Relaxed point defects in Al7Te8Sb2 (P1)

Each is one defect in a periodic cell, named by the atoms that it adds and removes. Nearby atoms may have rearranged, and its site needn't be the most stable one. Unless it was free, the lattice is the bulk crystal's, which may come from another functional.

Sb in place of one Al atom (Al27Sb9Te32, charge -1, atomic moments summing to 0.5 μB), loosely relaxed in r2SCAN+rVV10:
68
Lattice="0.0763 10.3131 10.2483 10.2985 -10.296 0.0413 10.3619 0.0866 -10.3119" pbc="T T T"
Al 18.324 -6.653 -8.54
Te 9.884 2.193 -7.379
Te 17.529 -4.868 -6.882
Al 12.21 -2.287 -6.761
Te 14.073 -6.796 -6.734
Te 9.745 -1.642 -5.917
Sb 14.203 -2.919 -5.111
Te 10.913 -5.586 -4.199
Te 12.191 0.974 -4.158
Te 11.042 4.823 -4.132
Al 9.821 -3.294 -3.866
Al 16.801 -0.76 -3.404
Te 7.245 -3.322 -3.296
Al 13.097 -1.373 -3.265
Al 6.436 -0.746 -3.321
Te 17.652 -3.274 -3.242
Sb 15.691 -6.724 -3.084
Te 8.452 0.848 -2.568
Al 13.932 1.823 -2.308
Al 13.939 -8.529 -2.216
Te 11.173 -2.434 -1.757
Te 4.539 -0.64 -1.461
Te 14.933 -0.557 -1.505
Sb 14.69 -4.749 -1.325
Al 6.98 2.651 -1.212
Al 20.075 -0.387 -0.755
Al 6.996 -4.013 -0.739
Te 8.836 -5.925 -0.601
Al 17.12 -3.787 -0.622
Al 9.628 -0.541 -0.609
Te 12.37 -7.424 -0.375
Te 12.351 2.782 -0.431
Te 8.644 4.574 -0.29
Te 7.731 -1.904 0.735
Te 7.978 8.578 0.651
Al 0.748 0.966 0.834
Te 16.6 1.847 0.944
Al 14.566 3.594 0.866
Al 11.022 0.944 0.966
Te 6.006 1.793 1.008
Al 4.276 3.768 0.951
Te 11.658 6.111 1.754
Te 5.361 6.227 1.795
Te 11.359 -4.248 1.895
Te 2.687 -0.466 1.949
Te 13.086 -0.421 1.956
Al 9.172 6.92 2.374
Sb 7.723 4.583 2.457
Al 8.959 -3.303 2.62
Te 9.916 2.255 2.961
Al 12.224 -2.32 3.559
Te 3.625 3.406 3.591
Al 11.562 4.179 3.581
Al 1.084 4.135 3.708
Al 3.569 0.813 4.113
Al 13.982 0.903 4.118
Te 9.799 -1.542 4.429
Sb 5.625 -0.854 4.392
Sb 5.727 9.523 4.393
Sb 3.925 7.352 5.158
Te 12.249 0.992 6.149
Al 9.822 -3.273 6.439
Al 2.829 8.916 6.978
Sb 5.18 3.77 7.352
Te 8.446 0.793 7.549
Te 0.911 7.862 8.484
Al 7.041 2.635 8.848
Sb 4.508 5.579 9.495

Sb in place of one Al atom (Al27Sb9Te32, charge -3, atomic moments summing to 0.5 μB), loosely relaxed in r2SCAN+rVV10:
68
Lattice="0.0763 10.3131 10.2483 10.2985 -10.296 0.0413 10.3619 0.0866 -10.3119" pbc="T T T"
Al 18.283 -6.609 -8.618
Te 9.817 2.25 -7.397
Te 17.458 -4.844 -6.939
Te 14.094 -6.849 -6.84
Al 11.954 -2.195 -6.681
Te 9.641 -1.435 -5.81
Sb 14.079 -2.793 -5.154
Te 12.144 1.078 -4.218
Te 11.034 4.886 -4.229
Te 11.838 -5.343 -3.994
Al 6.355 -0.783 -3.403
Al 16.733 -0.676 -3.447
Te 7.213 -3.222 -3.296
Te 17.539 -3.236 -3.316
Al 12.902 -1.338 -3.247
Sb 15.46 -6.445 -2.927
Te 8.369 0.831 -2.728
Al 13.907 1.878 -2.378
Al 13.793 -8.434 -2.318
Te 11.132 -2.408 -1.692
Te 4.444 -0.513 -1.557
Te 14.872 -0.484 -1.583
Al 7.019 2.711 -1.469
Sb 14.81 -4.633 -0.784
Al 6.928 -3.921 -0.839
Te 8.782 -5.845 -0.663
Al 17.374 -3.827 -0.682
Al 9.594 -0.557 -0.75
Al 19.803 -0.426 -0.727
Te 8.872 4.466 -0.705
Te 12.349 2.795 -0.452
Te 12.256 -7.512 -0.388
Te 7.684 -1.852 0.681
Te 7.87 8.483 0.678
Al 0.592 0.874 0.84
Al 10.912 0.968 0.849
Te 16.628 1.842 0.837
Al 4.188 3.584 0.837
Al 14.59 3.568 0.796
Te 6.215 1.831 0.944
Al 7.995 3.702 1.679
Te 11.284 -4.188 1.813
Te 2.591 -0.483 1.927
Te 12.948 -0.396 1.89
Te 11.248 6.096 1.972
Al 8.877 -3.272 2.549
Te 6.822 5.606 2.921
Te 9.884 2.302 2.965
Al 12.126 -2.289 3.525
Te 3.602 3.489 3.465
Al 1.03 4.195 3.6
Al 9.177 6.465 3.701
Al 11.613 4.243 3.79
Al 13.937 0.884 4.019
Al 3.504 0.86 4.057
Sb 5.58 -0.756 4.346
Sb 5.655 9.5 4.304
Te 9.694 -1.531 4.394
Sb 3.844 7.36 5.106
Sb 9.151 4.645 5.673
Te 12.177 1.029 6.042
Al 9.733 -3.252 6.417
Al 2.731 8.955 6.906
Sb 5.111 3.883 7.33
Te 8.419 0.843 7.472
Te 0.812 7.941 8.446
Al 7.021 2.708 8.745
Sb 4.463 5.624 9.542

Sb in place of one Al atom (Al27Sb9Te32, charge -5, atomic moments summing to 0.4 μB), relaxed in r2SCAN+rVV10:
68
Lattice="0.0763 10.3131 10.2483 10.2985 -10.296 0.0413 10.3619 0.0866 -10.3119" pbc="T T T"
Al 18.389 -6.645 -8.625
Te 9.958 2.252 -7.445
Te 17.597 -4.867 -6.96
Al 12.073 -2.388 -6.839
Te 14.161 -6.685 -6.693
Te 9.81 -1.33 -5.844
Sb 14.12 -2.886 -5.153
Te 10.878 -5.329 -4.456
Te 11.162 4.901 -4.344
Te 12.239 1.079 -4.137
Al 20.039 -3.245 -3.929
Al 9.795 -3.097 -3.908
Te 7.214 -3.307 -3.363
Al 16.843 -0.882 -3.426
Al 13.093 -1.314 -3.308
Al 6.307 -0.768 -3.285
Te 17.582 -3.355 -3.212
Sb 15.585 -6.57 -2.932
Te 8.412 0.71 -2.727
Al 13.928 -8.512 -2.281
Al 14.034 1.814 -2.284
Te 11.19 -2.372 -1.769
Te 4.404 -0.65 -1.455
Te 14.96 -0.591 -1.54
Al 7.137 2.673 -1.395
Te 9.144 4.265 -1.069
Al 7.07 -4.042 -0.819
Te 8.92 -5.946 -0.694
Al 20.024 -0.613 -0.679
Al 9.661 -0.436 -0.671
Sb 15.149 -4.824 -0.632
Te 12.339 -7.545 -0.402
Te 12.528 2.817 -0.398
Al 7.353 5.549 0.33
Te 7.824 -1.942 0.648
Te 7.908 8.282 0.553
Al 0.717 0.837 0.805
Te 6.215 1.52 0.8
Al 4.377 3.336 0.815
Al 10.989 1.102 0.935
Te 16.717 1.807 0.915
Al 14.668 3.587 1.014
Te 11.625 6.131 1.636
Te 11.468 -4.161 1.781
Te 2.669 -0.487 1.981
Te 13.06 -0.324 1.956
Al 9.048 -3.317 2.55
Sb 7.4 4.203 2.714
Te 5.768 6.603 2.707
Al 8.406 7.087 2.895
Te 9.934 2.23 2.996
Al 10.008 4.94 3.313
Al 12.224 -2.238 3.536
Te 3.763 3.409 3.454
Al 1.227 4.181 3.526
Al 3.565 0.833 4.097
Al 13.923 1.123 4.099
Te 9.777 -1.553 4.382
Sb 5.597 -0.83 4.394
Sb 5.576 9.685 4.487
Sb 3.802 7.463 5.247
Te 12.159 1.17 6.119
Al 2.656 9.082 6.945
Sb 5.275 3.748 7.344
Te 8.482 0.676 7.59
Te 0.878 7.8 8.38
Al 7.119 2.574 8.819
Sb 4.61 5.511 9.541

Sb in place of one Te atom (Al28Sb9Te31, charge +1), relaxed in r2SCAN+rVV10:
68
Lattice="0.0763 10.3131 10.2483 10.2985 -10.296 0.0413 10.3619 0.0866 -10.3119" pbc="T T T"
Al 18.399 -6.787 -8.561
Te 9.941 2 -7.544
Te 13.973 -6.741 -6.736
Al 12.149 -2.261 -6.74
Te 17.927 -5.038 -6.59
Te 9.73 -1.508 -5.843
Sb 14.148 -2.841 -5.084
Sb 9.702 4.478 -4.743
Te 12.156 1.124 -4.2
Te 11.045 -5.48 -4.108
Al 19.99 -3.24 -3.959
Al 9.781 -3.257 -3.855
Al 6.374 -0.788 -3.388
Al 16.695 -0.618 -3.361
Te 7.207 -3.337 -3.283
Al 13.011 -1.266 -3.274
Te 17.47 -3.152 -3.219
Sb 15.458 -6.423 -2.914
Te 8.38 0.799 -2.65
Al 13.874 -8.479 -2.306
Al 13.893 1.887 -2.304
Te 11.117 -2.366 -1.747
Te 4.483 -0.59 -1.53
Te 14.828 -0.477 -1.481
Al 6.975 2.704 -1.429
Al 20.002 -0.622 -0.808
Sb 14.728 -4.647 -0.746
Al 6.952 -3.998 -0.741
Al 17.292 -3.938 -0.685
Te 8.856 4.46 -0.662
Te 8.812 -5.889 -0.567
Al 9.522 -0.52 -0.616
Te 12.294 -7.563 -0.417
Te 12.308 2.826 -0.419
Te 18.115 -1.808 0.69
Al 0.771 0.713 0.703
Te 7.642 -1.922 0.792
Al 10.967 0.956 0.926
Al 4.167 3.573 0.891
Al 14.517 3.624 0.879
Te 6.194 1.825 0.995
Te 16.546 1.865 0.988
Al 7.999 3.651 1.724
Te 11.384 -4.207 1.778
Te 11.385 6.151 1.808
Te 2.749 -0.514 1.943
Te 13.012 -0.389 1.936
Al 9.053 -3.236 2.575
Al 8.986 7.073 2.561
Te 9.844 2.232 2.986
Te 7.151 5.45 3.336
Al 12.189 -2.307 3.535
Te 3.615 3.527 3.543
Al 1.013 4.073 3.495
Al 11.46 4.254 3.654
Al 3.55 0.886 4.094
Al 13.941 0.935 4.078
Sb 5.696 9.541 4.314
Te 9.764 -1.499 4.423
Sb 5.596 -0.775 4.417
Sb 3.924 7.37 5.088
Te 12.191 1.007 6.099
Al 2.772 8.917 6.904
Sb 5.181 3.803 7.383
Te 8.439 0.785 7.604
Te 0.871 7.662 8.328
Al 7.028 2.641 8.888
Sb 4.471 5.614 9.521

Sb in place of one Te atom (Al28Sb9Te31, charge +3), loosely relaxed in r2SCAN+rVV10:
68
Lattice="0.0763 10.3131 10.2483 10.2985 -10.296 0.0413 10.3619 0.0866 -10.3119" pbc="T T T"
Al 18.412 -6.677 -8.55
Te 9.879 2.259 -7.267
Te 17.444 -4.655 -7.183
Te 13.91 -6.727 -6.653
Al 12.085 -2.348 -6.74
Te 9.619 -1.639 -5.881
Sb 14.161 -2.909 -5.166
Te 12.132 1.074 -4.28
Te 11.205 4.879 -4.157
Al 9.345 -3.586 -4.118
Al 20.203 -3.225 -3.811
Al 16.742 -0.718 -3.502
Te 17.604 -3.264 -3.394
Al 12.944 -1.36 -3.391
Al 6.258 -0.829 -3.172
Sb 15.449 -6.459 -2.934
Te 8.373 0.709 -2.707
Al 13.848 1.964 -2.491
Al 13.824 -8.43 -2.214
Te 10.952 -2.659 -2.083
Te 14.829 -0.399 -1.668
Al 6.999 2.661 -1.477
Te 4.446 -0.503 -1.325
Sb 14.777 -4.625 -0.813
Al 17.347 -3.968 -0.833
Al 9.742 -0.657 -0.84
Al 19.866 -0.394 -0.699
Te 8.898 4.413 -0.744
Te 8.821 -5.723 -0.577
Te 12.427 2.868 -0.477
Te 12.24 -7.471 -0.347
Al 6.875 -4.141 0.429
Te 17.998 -1.812 0.611
Al 11.217 0.796 0.709
Te 7.864 -1.698 0.791
Al 0.582 0.942 0.891
Te 6.182 1.81 0.935
Te 16.594 1.93 0.939
Al 4.212 3.612 0.852
Al 14.524 3.657 0.983
Al 8.059 3.549 1.618
Te 11.413 -4.236 1.803
Te 11.338 6.05 1.814
Te 2.52 -0.513 1.947
Te 13.272 -0.427 1.957
Al 8.935 7.054 2.404
Al 9.11 -3.133 2.607
Te 9.903 1.99 2.724
Te 7.129 5.385 3.174
Al 12.284 -2.364 3.432
Te 3.736 3.477 3.51
Al 11.337 4.063 3.565
Al 1.182 4.187 3.675
Al 3.546 0.838 4.01
Al 14.007 0.97 4.15
Sb 5.573 -0.862 4.287
Sb 5.852 9.622 4.438
Te 9.978 -1.546 4.52
Sb 4.025 7.557 5.189
Te 10.382 4.365 5.942
Te 12.242 0.963 6.126
Sb 6.551 6.698 6.557
Al 2.784 8.949 7.149
Te 8.385 0.838 7.536
Sb 5.243 4.138 7.675
Te 0.833 7.888 8.579
Al 7.159 2.748 8.896
Sb 4.446 5.813 9.844

Sb in place of one Te atom (Al28Sb9Te31, charge -1), relaxed in r2SCAN+rVV10:
68
Lattice="0.0763 10.3131 10.2483 10.2985 -10.296 0.0413 10.3619 0.0866 -10.3119" pbc="T T T"
Al 18.305 -6.642 -8.53
Te 9.841 2.221 -7.328
Te 17.441 -4.804 -6.984
Te 13.958 -6.773 -6.758
Al 12.134 -2.278 -6.755
Te 9.714 -1.521 -5.869
Sb 14.143 -2.914 -5.131
Te 12.175 1.039 -4.207
Te 11.013 4.797 -4.213
Te 11.006 -5.497 -4.145
Al 9.754 -3.264 -3.872
Al 6.369 -0.796 -3.394
Al 16.741 -0.746 -3.42
Te 7.196 -3.343 -3.265
Te 17.563 -3.29 -3.302
Al 13.037 -1.329 -3.314
Sb 15.43 -6.463 -2.907
Te 8.388 0.808 -2.702
Al 13.842 -8.513 -2.274
Al 13.907 1.846 -2.33
Te 11.123 -2.384 -1.79
Te 4.496 -0.601 -1.52
Te 14.868 -0.542 -1.538
Al 6.976 2.681 -1.447
Sb 14.749 -4.663 -0.75
Al 6.975 -4.01 -0.695
Al 17.319 -3.963 -0.749
Al 9.528 -0.526 -0.663
Al 19.923 -0.463 -0.704
Te 8.87 4.422 -0.663
Te 8.806 -5.942 -0.614
Te 12.275 -7.575 -0.383
Te 12.344 2.792 -0.432
Te 7.69 -1.884 0.73
Te 18.066 -1.838 0.688
Al 0.597 0.887 0.91
Al 11.004 0.914 0.886
Al 4.15 3.573 0.906
Al 14.56 3.599 0.863
Te 6.185 1.81 0.968
Te 16.575 1.846 0.95
Sb 11.391 -4.262 1.671
Al 7.992 3.621 1.71
Te 11.369 6.128 1.792
Te 2.628 -0.472 1.94
Te 13.021 -0.409 1.944
Al 9.045 -3.376 2.527
Al 8.969 7.052 2.541
Te 9.848 2.191 2.946
Te 7.157 5.417 3.336
Al 12.14 -2.434 3.442
Te 3.663 3.47 3.525
Al 11.452 4.217 3.625
Al 1.064 4.266 3.569
Al 3.565 0.86 4.08
Al 13.919 0.907 4.07
Sb 5.662 9.519 4.33
Te 9.749 -1.592 4.42
Sb 5.583 -0.856 4.367
Sb 3.858 7.374 5.113
Te 12.18 1.013 6.098
Al 9.778 -3.319 6.401
Al 2.746 8.93 6.932
Sb 5.134 3.806 7.351
Te 8.392 0.775 7.581
Te 0.836 7.868 8.466
Al 6.989 2.654 8.848
Sb 4.479 5.6 9.517

Sb in place of one Te atom (Al28Sb9Te31, charge +4, atomic moments summing to 0.4 μB), relaxed in r2SCAN+rVV10:
68
Lattice="0.0763 10.3131 10.2483 10.2985 -10.296 0.0413 10.3619 0.0866 -10.3119" pbc="T T T"
Al 18.411 -6.7 -8.587
Te 9.86 2.242 -7.252
Te 17.371 -4.705 -7.229
Al 12.079 -2.26 -6.862
Te 13.979 -6.808 -6.696
Te 9.647 -1.553 -5.828
Sb 14.002 -2.987 -5.083
Te 12.127 1.023 -4.266
Te 10.624 -5.718 -4.231
Al 10.918 -3.206 -4.217
Te 11.257 4.91 -4.139
Al 20.177 -3.23 -3.798
Al 16.794 -0.721 -3.477
Al 6.211 -0.514 -3.39
Te 17.591 -3.282 -3.33
Al 13.102 -1.263 -3.231
Sb 15.447 -6.438 -2.935
Te 8.399 0.799 -2.775
Al 13.78 1.879 -2.42
Al 13.834 -8.435 -2.246
Te 11.223 -2.435 -1.736
Te 11.155 7.973 -1.693
Te 14.962 -0.382 -1.572
Al 6.995 2.704 -1.467
Te 4.523 -0.558 -1.405
Sb 14.772 -4.632 -0.783
Al 17.342 -3.959 -0.753
Al 9.586 -0.542 -0.776
Al 19.86 -0.379 -0.675
Te 8.903 4.421 -0.698
Te 8.796 -5.747 -0.626
Te 12.248 -7.503 -0.372
Te 12.349 2.807 -0.436
Al 6.821 -4.212 0.37
Te 18.049 -1.809 0.69
Te 7.757 -1.755 0.766
Al 11.036 0.866 0.831
Al 4.2 3.586 0.845
Al 0.584 0.946 0.908
Te 6.188 1.789 0.934
Te 16.603 1.896 0.897
Al 14.507 3.591 0.931
Al 8.04 3.534 1.651
Te 11.325 -4.291 1.803
Te 11.361 6.071 1.778
Te 2.611 -0.457 1.891
Te 13.111 -0.458 1.909
Al 8.993 7.061 2.507
Al 9.024 -3.165 2.596
Te 9.864 2.1 2.912
Te 7.005 5.481 3.03
Al 12.153 -2.389 3.402
Te 3.719 3.472 3.503
Al 11.449 4.128 3.597
Al 1.151 4.165 3.692
Al 3.55 0.849 4.029
Al 13.94 0.883 4.084
Sb 5.496 -0.946 4.345
Sb 5.731 9.462 4.319
Te 9.872 -1.562 4.513
Sb 3.771 7.546 5.248
Te 12.214 0.988 6.115
Sb 6.104 6.12 6.078
Al 2.683 9.009 7.205
Te 8.443 0.836 7.506
Sb 5.103 3.935 7.682
Al 7.162 2.705 8.858
Sb 4.394 5.747 9.771

Sb in place of one Te atom (Al28Sb9Te31, charge +2, atomic moments summing to 0.5 μB), loosely relaxed in r2SCAN+rVV10:
68
Lattice="0.0763 10.3131 10.2483 10.2985 -10.296 0.0413 10.3619 0.0866 -10.3119" pbc="T T T"
Al 18.389 -6.708 -8.599
Te 17.376 -4.68 -7.275
Te 9.872 2.263 -7.286
Al 12.13 -2.302 -6.78
Te 13.951 -6.752 -6.704
Te 9.698 -1.548 -5.911
Sb 14.173 -2.903 -5.187
Te 10.471 -5.796 -4.279
Te 12.167 1.048 -4.245
Te 11.135 4.868 -4.169
Al 9.439 -3.442 -4.08
Al 20.181 -3.206 -3.833
Al 16.734 -0.746 -3.455
Te 17.595 -3.293 -3.375
Al 12.977 -1.378 -3.378
Al 6.328 -0.75 -3.188
Sb 15.454 -6.446 -2.911
Te 8.413 0.803 -2.702
Al 13.9 1.868 -2.403
Al 13.817 -8.423 -2.226
Te 10.991 -2.585 -2.016
Te 14.827 -0.529 -1.603
Te 4.457 -0.487 -1.375
Al 7.003 2.696 -1.438
Sb 14.77 -4.617 -0.79
Al 17.34 -3.951 -0.806
Al 9.701 -0.613 -0.795
Te 8.769 -5.804 -0.651
Al 19.892 -0.404 -0.701
Te 8.893 4.443 -0.675
Te 12.376 2.786 -0.464
Te 12.235 -7.464 -0.357
Al 6.823 -4.211 0.303
Te 18.034 -1.811 0.636
Te 7.783 -1.752 0.715
Al 11.142 0.811 0.816
Al 0.604 0.935 0.89
Te 16.58 1.876 0.944
Al 4.192 3.613 0.863
Al 14.512 3.61 0.905
Te 6.188 1.833 0.972
Al 8.038 3.598 1.695
Te 11.368 -4.204 1.818
Te 11.377 6.081 1.79
Te 2.593 -0.464 1.928
Te 13.215 -0.45 1.983
Al 8.981 7.082 2.448
Al 9.037 -3.136 2.568
Te 9.885 2.066 2.826
Te 7.15 5.452 3.262
Al 12.238 -2.348 3.517
Te 3.707 3.499 3.51
Al 11.398 4.128 3.581
Al 1.148 4.206 3.662
Al 3.56 0.859 4.043
Al 14.027 0.938 4.141
Sb 5.598 -0.838 4.322
Sb 5.805 9.457 4.42
Te 9.869 -1.532 4.49
Sb 3.947 7.393 5.234
Te 12.247 0.98 6.103
Sb 6.79 6.901 6.692
Al 2.795 8.944 7.086
Te 8.386 0.801 7.547
Sb 5.185 3.927 7.455
Te 0.842 7.896 8.545
Al 7.044 2.679 8.851
Sb 4.437 5.678 9.624

Te in place of one Al atom (Al27Sb8Te33, charge +1), relaxed in r2SCAN+rVV10:
68
Lattice="0.0763 10.3131 10.2483 10.2985 -10.296 0.0413 10.3619 0.0866 -10.3119" pbc="T T T"
Al 18.262 -6.689 -8.471
Te 9.856 2.179 -7.326
Te 13.893 -6.82 -6.767
Al 12.151 -2.291 -6.764
Te 17.464 -5.04 -6.671
Te 9.739 -1.547 -5.831
Sb 14.182 -2.929 -5.152
Te 12.202 1.031 -4.234
Te 10.823 -5.599 -4.097
Te 11.162 4.829 -4.127
Al 9.735 -3.284 -3.84
Al 20.197 -3.243 -3.753
Al 6.399 -0.529 -3.534
Al 16.792 -0.694 -3.406
Al 13.127 -1.298 -3.348
Te 8.283 1.346 -3.285
Te 17.599 -3.238 -3.24
Te 7.225 -3.077 -3.086
Sb 15.253 -6.228 -2.918
Al 13.937 1.886 -2.376
Al 13.788 -8.391 -2.323
Te 11.247 -2.447 -1.758
Te 4.567 -0.435 -1.599
Al 6.933 2.91 -1.631
Te 14.9 -0.49 -1.545
Te 9.286 -0.447 -0.857
Al 17.278 -3.861 -0.689
Al 19.928 -0.435 -0.688
Te 8.845 4.544 -0.682
Sb 14.696 -4.558 -0.641
Al 6.894 -3.955 -0.567
Te 8.74 -5.873 -0.52
Te 12.289 2.777 -0.497
Te 12.225 -7.521 -0.387
Te 18.076 -1.769 0.742
Te 6.233 1.854 0.768
Al 4.143 3.552 0.847
Al 0.636 0.882 0.901
Al 11.024 0.94 0.88
Al 14.497 3.609 0.859
Te 16.52 1.854 0.957
Te 7.583 -2.025 1.145
Al 7.97 3.664 1.658
Te 11.355 6.092 1.828
Te 11.264 -4.281 1.924
Te 2.66 -0.513 1.9
Te 12.94 -0.528 1.88
Al 8.961 7.052 2.558
Al 8.913 -3.472 2.876
Te 9.773 2.144 2.894
Te 7.159 5.405 3.361
Te 3.71 3.444 3.489
Al 12.133 -2.383 3.604
Al 1.115 4.102 3.701
Al 11.395 4.181 3.657
Al 3.573 0.826 4.033
Al 13.891 0.862 4.015
Sb 5.633 9.471 4.221
Sb 5.604 -0.851 4.386
Te 9.755 -1.606 4.558
Sb 3.891 7.339 5.149
Te 12.17 1.002 6.057
Al 2.793 8.957 6.952
Sb 5.154 3.881 7.363
Te 8.422 0.836 7.601
Te 0.919 7.912 8.557
Al 6.977 2.686 8.872
Sb 4.403 5.629 9.536

Te in place of one Al atom (Al27Sb8Te33, charge +3), relaxed in r2SCAN+rVV10:
68
Lattice="0.0763 10.3131 10.2483 10.2985 -10.296 0.0413 10.3619 0.0866 -10.3119" pbc="T T T"
Al 18.27 -6.612 -8.674
Te 9.752 2.355 -7.277
Te 17.277 -4.535 -7.243
Te 13.941 -6.766 -6.792
Al 12.116 -2.253 -6.775
Te 9.702 -1.491 -5.868
Sb 14.159 -2.915 -5.189
Te 12.133 1.021 -4.208
Te 10.895 -5.549 -4.107
Te 11.152 4.909 -4.147
Al 9.726 -3.264 -3.927
Al 20.177 -3.174 -3.77
Al 13.115 -1.309 -3.374
Al 6.311 -0.666 -3.367
Al 16.752 -0.744 -3.42
Te 17.581 -3.299 -3.334
Te 7.209 -3.179 -3.197
Sb 15.358 -6.424 -2.954
Te 8.34 1.047 -2.779
Al 13.916 1.83 -2.386
Al 13.793 -8.481 -2.24
Te 11.279 -2.563 -1.844
Te 4.498 -0.537 -1.456
Te 14.876 -0.541 -1.542
Al 6.906 2.853 -1.377
Al 6.878 -4.177 -0.79
Al 17.326 -3.879 -0.762
Te 8.82 -5.952 -0.701
Sb 14.776 -4.695 -0.74
Te 9.468 -0.499 -0.676
Al 19.861 -0.417 -0.659
Te 8.855 4.499 -0.627
Te 12.289 2.829 -0.535
Te 12.227 -7.514 -0.348
Te 18.005 -1.797 0.726
Al 14.491 3.608 0.816
Al 0.525 0.951 0.944
Te 16.541 1.882 0.919
Al 4.144 3.514 0.908
Al 11.13 1.066 0.965
Te 6.218 1.794 0.968
Te 7.317 -2.402 1.179
Al 7.968 3.67 1.74
Te 11.345 6.137 1.806
Te 11.416 -4.223 1.862
Te 2.565 -0.422 1.932
Te 13.038 -0.444 1.904
Al 8.935 7.065 2.55
Al 9.191 -3.317 2.803
Te 9.817 2.19 2.962
Te 7.158 5.419 3.414
Te 3.704 3.485 3.537
Al 12.215 -2.299 3.612
Al 11.448 4.247 3.638
Al 1.141 4.181 3.699
Al 3.516 0.86 4.07
Al 13.922 0.933 4.081
Sb 5.688 9.571 4.325
Sb 5.56 -0.811 4.381
Te 9.803 -1.495 4.528
Sb 3.931 7.39 5.182
Te 12.179 1.016 6.105
Al 2.761 8.95 7.001
Sb 5.126 3.807 7.286
Te 8.404 0.765 7.557
Te 0.86 7.925 8.581
Al 6.968 2.623 8.78
Sb 4.377 5.579 9.439

Te in place of one Al atom (Al27Sb8Te33, charge -1), loosely relaxed in r2SCAN+rVV10:
68
Lattice="0.0763 10.3131 10.2483 10.2985 -10.296 0.0413 10.3619 0.0866 -10.3119" pbc="T T T"
Al 18.232 -6.708 -8.424
Te 9.871 2.151 -7.371
Te 13.917 -6.817 -6.793
Al 12.216 -2.28 -6.797
Te 17.546 -5.165 -6.513
Te 9.789 -1.57 -5.857
Sb 14.361 -2.859 -5.309
Te 12.191 1 -4.266
Te 10.846 -5.605 -4.175
Te 11.116 4.844 -4.186
Al 20.16 -3.218 -3.854
Al 9.825 -3.258 -3.807
Al 13.243 -1.326 -3.477
Al 6.468 -0.583 -3.473
Al 16.83 -0.615 -3.384
Te 8.269 1.238 -3.275
Te 17.591 -3.176 -3.243
Te 7.287 -3.151 -3.076
Sb 15.301 -6.23 -2.894
Al 13.908 1.836 -2.392
Al 13.812 -8.379 -2.331
Te 11.53 -2.548 -1.918
Al 6.977 2.794 -1.698
Te 4.536 -0.459 -1.614
Te 14.921 -0.505 -1.564
Al 17.325 -3.897 -0.696
Al 19.97 -0.443 -0.693
Te 8.868 4.499 -0.737
Sb 14.746 -4.523 -0.632
Al 6.772 -3.944 -0.571
Te 8.669 -5.83 -0.461
Te 12.259 2.668 -0.498
Te 12.234 -7.475 -0.419
Te 9.593 -1.087 -0.252
Te 7.826 8.509 0.691
Te 6.208 1.857 0.772
Al 4.177 3.589 0.816
Al 14.454 3.552 0.82
Al 11.064 0.754 0.901
Al 0.684 0.901 0.861
Te 16.509 1.829 0.957
Te 6.966 -2.062 1.245
Al 7.999 3.625 1.599
Te 11.415 6.098 1.786
Te 11.092 -4.192 1.873
Te 2.706 -0.464 1.894
Te 13.089 -0.509 1.946
Al 9.023 7.036 2.54
Al 8.644 -3.381 2.768
Te 9.814 2.123 2.841
Te 7.225 5.374 3.322
Te 3.635 3.537 3.44
Al 12.095 -2.359 3.552
Al 1.02 4.171 3.62
Al 11.408 4.158 3.604
Al 3.569 0.927 4.025
Al 13.987 0.862 4.06
Sb 5.66 9.404 4.304
Sb 5.683 -0.644 4.403
Te 9.693 -1.57 4.468
Sb 3.826 7.31 5.136
Te 12.196 1.017 6.04
Al 2.786 8.962 6.921
Sb 5.151 3.79 7.319
Te 8.479 0.883 7.632
Te 0.888 7.902 8.481
Al 6.971 2.688 8.893
Sb 4.327 5.537 9.445

Te in place of one Al atom (Al27Sb8Te33, charge -3), loosely relaxed in r2SCAN+rVV10:
68
Lattice="0.0763 10.3131 10.2483 10.2985 -10.296 0.0413 10.3619 0.0866 -10.3119" pbc="T T T"
Al 18.249 -6.739 -8.443
Te 9.886 2.132 -7.389
Te 14.135 -6.829 -6.753
Al 12.188 -2.182 -6.767
Te 17.63 -5.202 -6.5
Te 9.719 -1.575 -5.908
Sb 14.225 -2.782 -5.165
Te 12.183 1.054 -4.24
Te 11.079 4.879 -4.235
Te 11.462 -5.112 -3.954
Al 20.044 -3.221 -3.897
Al 9.898 -3.051 -3.673
Al 6.422 -0.758 -3.51
Te 7.291 -3.342 -3.285
Al 13.013 -1.362 -3.254
Al 16.774 -0.695 -3.349
Te 8.127 1.141 -3.349
Te 17.535 -3.237 -3.127
Sb 15.293 -6.298 -2.948
Al 13.86 -8.47 -2.315
Al 13.889 1.787 -2.333
Te 11.042 -1.907 -1.69
Al 6.908 2.704 -1.685
Te 4.505 -0.603 -1.635
Te 14.886 -0.533 -1.5
Te 8.863 4.368 -0.862
Sb 14.653 -4.497 -0.786
Al 6.853 -4.04 -0.744
Al 19.987 -0.516 -0.681
Te 12.117 -7.543 -0.543
Te 8.699 -5.938 -0.508
Al 6.99 6.193 -0.502
Te 12.382 2.799 -0.395
Te 8.958 0.548 0.491
Te 5.879 1.916 0.718
Al 3.968 3.68 0.722
Te 7.878 8.427 0.688
Al 14.598 3.61 0.834
Al 0.697 0.849 0.859
Te 16.548 1.771 0.962
Te 6.923 -2.261 1.06
Al 11.187 1.211 1.321
Al 8.311 3.026 1.41
Te 11.071 -4.18 1.796
Te 11.555 6.161 1.802
Te 13.023 -0.514 1.92
Te 2.754 -0.407 1.928
Al 9.083 6.925 2.514
Al 8.589 -3.386 2.656
Te 7.234 5.17 2.787
Te 10.137 2.495 3.361
Te 3.553 3.59 3.38
Al 12.006 -2.363 3.53
Al 0.96 4.201 3.58
Al 11.741 4.464 3.843
Al 14.004 0.818 4.034
Al 3.584 0.989 4.082
Sb 5.618 9.298 4.266
Te 9.602 -1.572 4.404
Sb 5.65 -0.654 4.441
Sb 3.741 7.244 5.077
Te 12.232 0.986 6.031
Al 2.754 8.902 6.882
Sb 5.176 3.653 7.279
Te 8.474 0.779 7.643
Te 0.855 7.84 8.426
Al 6.988 2.596 8.88
Sb 4.425 5.487 9.348
